Relaxed surfaces of GaCo4Fe (P3m1)

Miller indices refer to the conventional cell with roughly a = 4.0 Å, c = 4.9 Å. A slab's termination, or an adsorbate's site, needn't be the most stable one. Unless it was free, the lattice is the bulk crystal's, which may come from another functional.

A (10-12) slab (24 Co, 6 Fe and 6 Ga atoms, net moment 59.5 μB), relaxed in r2SCAN with the first 12 atoms held:
36
Lattice="4.0133 0 0 0 8.5172 0 0 0 24.2495" pbc="T T F"
Co 2.007 1.44 11.138
Co 0 2.852 11.127
Co 2.007 4.243 11.087
Ga 0 5.696 11.134
Fe 0 8.512 11.102
Co 2.007 7.129 11.154
Co 2.007 0.015 13.136
Co 0 1.406 13.095
Ga 2.007 2.859 13.143
Fe 2.007 5.675 13.11
Co 0 7.121 13.147
Co 0 4.293 13.163
Ga 0 2.807 6.947
Co 2.007 1.368 7.146
Fe 0 5.677 7.097
Co 0 0.017 7.228
Co 2.007 4.286 7.191
Co 2.007 7.109 7.187
Ga 2.007 0.023 9.144
Fe 2.007 2.819 9.07
Co 0 4.268 9.106
Co 2.007 5.681 9.086
Co 0 7.05 9.088
Co 0 1.484 9.163
Fe 0 2.853 15.14
Co 2.007 4.333 15.141
Co 2.007 7.074 15.127
Ga 0 0.028 15.155
Co 2.007 1.441 15.158
Co 0 5.692 15.168
Fe 2.007 0.023 17.094
Co 0 1.515 17.124
Co 2.007 2.88 17.055
Co 0 4.215 17.06
Co 0 7.089 17.084
Ga 2.007 5.672 17.34

A (10-11) slab (16 Co, 4 Fe and 4 Ga atoms, net moment 39.8 μB), relaxed in r2SCAN with the first 10 atoms held:
24
Lattice="4.0133 0 0 2.0066 6.0252 0 0 0 25.049" pbc="T T F"
Co 4.013 3.384 10.419
Ga 2.007 2.026 10.878
Co 4.013 0.64 11.318
Co 4.013 5.368 11.82
Co 2.007 4.04 12.301
Fe 4.013 2.665 12.748
Co 2.007 1.379 13.258
Ga 4.013 0.021 13.717
Co 4.013 4.661 14.157
Co 2.007 3.363 14.659
Fe 2.007 0.567 7.24
Co 2.007 5.361 7.734
Ga 4.013 3.925 7.889
Co 2.007 2.635 8.52
Co 4.013 1.403 8.875
Co 2.007 0.001 9.483
Fe 2.007 4.667 9.95
Co 4.013 2.083 15.07
Fe 2.007 0.646 15.585
Co 2.007 5.337 16.113
Ga 4.013 4.028 16.723
Co 2.007 2.618 16.896
Co 4.013 1.372 17.309
Co 2.007 0.244 17.868

A (10-13) slab (28 Co, 7 Fe and 7 Ga atoms, net moment 68.9 μB), relaxed in r2SCAN with the first 16 atoms held:
42
Lattice="4.0133 0 0 2.0066 11.5301 0 0 0 24.2256" pbc="T T F"
Co 4.013 6.658 10.307
Fe 2.007 8.028 10.496
Co 4.013 9.445 10.784
Co 2.007 10.837 11.019
Co 2.007 0.684 11.221
Ga 4.013 2.106 11.521
Co 2.007 3.515 11.79
Fe 4.013 4.885 11.979
Co 2.007 6.302 12.267
Co 4.013 7.694 12.502
Co 2.007 9.071 12.705
Ga 4.013 10.493 13.004
Co 4.013 0.372 13.274
Fe 2.007 1.742 13.463
Co 4.013 3.159 13.751
Co 2.007 4.551 13.986
Ga 4.013 0.055 7.124
Co 2.007 1.496 7.46
Fe 4.013 2.844 7.546
Co 2.007 4.201 7.891
Co 4.013 5.585 8.157
Co 2.007 6.926 8.347
Ga 4.013 8.398 8.404
Co 2.007 9.809 8.898
Fe 4.013 11.099 8.893
Co 4.013 1.07 9.323
Co 2.007 2.465 9.546
Co 4.013 3.807 9.747
Ga 2.007 5.25 10.07
Co 4.013 5.879 14.192
Ga 2.007 7.32 14.474
Co 4.013 8.699 14.696
Fe 2.007 10.122 14.933
Co 2.007 0.099 15.339
Co 4.013 1.439 15.469
Co 2.007 2.764 15.584
Co 2.007 5.559 16.122
Ga 4.013 4.137 16.158
Fe 4.013 6.977 16.4
Co 2.007 8.435 16.654
Co 4.013 9.721 16.775
Co 2.007 11.079 17.006
